Relaxed structures: MgHfBi

The outermost plane of Mg on both faces of a (100) film of MgHfBi was replaced by Al, Cd or Hg. The film has 15 atoms in its cell. They relaxed, at the in-plane lattice that an earlier step gave it.

A (100) film of MgHfBi, about 11 Å thick ({110} on the underlying tetragonal axes), relaxed in PBEsol:
15
Lattice="4.3307 0 0 0 7.4974 0 0 0 21.6614" pbc="T T F"
Bi 0 2.039 6.248
Mg 0 5.158 6.459
Hf 2.165 0.071 6.623
Mg 2.165 2.354 8.57
Hf 0 0.026 8.721
Bi 2.165 5.301 8.67
Hf 2.165 0.033 10.831
Bi 0 2.277 10.831
Mg 0 5.226 10.831
Hf 0 0.026 12.94
Bi 2.165 5.301 12.992
Mg 2.165 2.354 13.091
Hf 2.165 0.071 15.038
Mg 0 5.158 15.203
Bi 0 2.039 15.413

A (100) film of MgHfBi, about 11 Å thick ({110} on the underlying tetragonal axes), relaxed in r2SCAN:
15
Lattice="4.3307 0 0 0 7.4974 0 0 0 21.6614" pbc="T T F"
Bi 0 2.055 6.196
Mg 0 5.133 6.443
Hf 2.165 0.076 6.56
Mg 2.165 2.357 8.546
Bi 2.165 5.3 8.646
Hf 0 0.033 8.689
Hf 2.165 0.03 10.831
Bi 0 2.279 10.831
Mg 0 5.219 10.831
Hf 0 0.033 12.973
Bi 2.165 5.3 13.015
Mg 2.165 2.357 13.115
Hf 2.165 0.076 15.101
Mg 0 5.133 15.219
Bi 0 2.055 15.465

A (100) film of MgHfBi, about 11 Å thick ({110} on the underlying tetragonal axes), with Al for the outermost Mg, relaxed in PBEsol:
15
Lattice="4.3307 0 0 0 7.4974 0 0 0 22.1643" pbc="T T F"
Bi 0 2.144 6.589
Al 0 5.422 6.783
Hf 2.165 0.009 6.852
Mg 2.165 2.274 8.821
Bi 2.165 5.202 8.92
Hf 0 7.476 8.959
Bi 0 2.224 11.082
Mg 0 5.184 11.082
Hf 2.165 7.465 11.082
Bi 2.165 5.202 13.244
Hf 0 7.476 13.206
Mg 2.165 2.274 13.344
Hf 2.165 0.009 15.312
Al 0 5.422 15.381
Bi 0 2.144 15.576

A (100) film of MgHfBi, about 11 Å thick ({110} on the underlying tetragonal axes), with Al for the outermost Mg, relaxed in r2SCAN:
15
Lattice="4.3307 0 0 0 7.4974 0 0 0 22.1643" pbc="T T F"
Bi 0 2.15 6.533
Al 0 5.408 6.739
Hf 2.165 0.014 6.793
Mg 2.165 2.282 8.789
Bi 2.165 5.2 8.901
Hf 0 7.476 8.931
Bi 0 2.225 11.082
Mg 0 5.175 11.082
Hf 2.165 7.466 11.082
Hf 0 7.476 13.234
Bi 2.165 5.2 13.263
Mg 2.165 2.282 13.375
Hf 2.165 0.014 15.371
Al 0 5.408 15.426
Bi 0 2.15 15.632

A (100) film of MgHfBi, about 11 Å thick ({110} on the underlying tetragonal axes), with Cd for the outermost Mg, relaxed in PBEsol:
15
Lattice="4.3307 0 0 0 7.4974 0 0 0 22.1643" pbc="T T F"
Bi 0 2.034 6.509
Cd 0 5.294 6.614
Hf 2.165 0.036 6.865
Mg 2.165 2.333 8.812
Bi 2.165 5.275 8.931
Hf 0 0.004 8.969
Hf 2.165 0.02 11.082
Bi 0 2.253 11.082
Mg 0 5.209 11.082
Hf 0 0.004 13.195
Bi 2.165 5.275 13.233
Mg 2.165 2.333 13.352
Hf 2.165 0.036 15.3
Cd 0 5.294 15.55
Bi 0 2.034 15.655

A (100) film of MgHfBi, about 11 Å thick ({110} on the underlying tetragonal axes), with Cd for the outermost Mg, relaxed in r2SCAN:
15
Lattice="4.3307 0 0 0 7.4974 0 0 0 22.1643" pbc="T T F"
Bi 0 2.024 6.454
Cd 0 5.27 6.521
Hf 2.165 0.036 6.809
Mg 2.165 2.343 8.788
Hf 0 0.013 8.945
Bi 2.165 5.284 8.905
Hf 2.165 0.024 11.082
Bi 0 2.262 11.082
Mg 0 5.207 11.082
Hf 0 0.013 13.219
Bi 2.165 5.284 13.259
Mg 2.165 2.343 13.376
Hf 2.165 0.036 15.356
Cd 0 5.27 15.644
Bi 0 2.024 15.71

A (100) film of MgHfBi, about 11 Å thick ({110} on the underlying tetragonal axes), with Hg for the outermost Mg, relaxed in PBEsol:
15
Lattice="4.3307 0 0 0 7.4974 0 0 0 22.1643" pbc="T T F"
Bi 0 1.988 6.53
Hg 0 5.43 6.494
Hf 2.165 0.002 6.865
Mg 2.165 2.318 8.812
Bi 2.165 5.263 8.916
Hf 0 7.489 8.986
Hf 2.165 0.008 11.082
Bi 0 2.246 11.082
Mg 0 5.193 11.082
Bi 2.165 5.263 13.248
Hf 0 7.489 13.178
Mg 2.165 2.318 13.352
Hf 2.165 0.002 15.3
Bi 0 1.988 15.635
Hg 0 5.43 15.67

A (100) film of MgHfBi, about 11 Å thick ({110} on the underlying tetragonal axes), with Hg for the outermost Mg, relaxed in r2SCAN:
15
Lattice="4.3307 0 0 0 7.4974 0 0 0 22.1643" pbc="T T F"
Hg 0 5.412 6.321
Bi 0 1.96 6.474
Hf 2.165 7.493 6.81
Mg 2.165 2.334 8.785
Bi 2.165 5.277 8.882
Hf 0 0.004 8.965
Hf 2.165 0.014 11.082
Bi 0 2.259 11.082
Mg 0 5.194 11.082
Hf 0 0.004 13.199
Bi 2.165 5.277 13.282
Mg 2.165 2.334 13.379
Hf 2.165 7.493 15.354
Bi 0 1.96 15.69
Hg 0 5.412 15.843
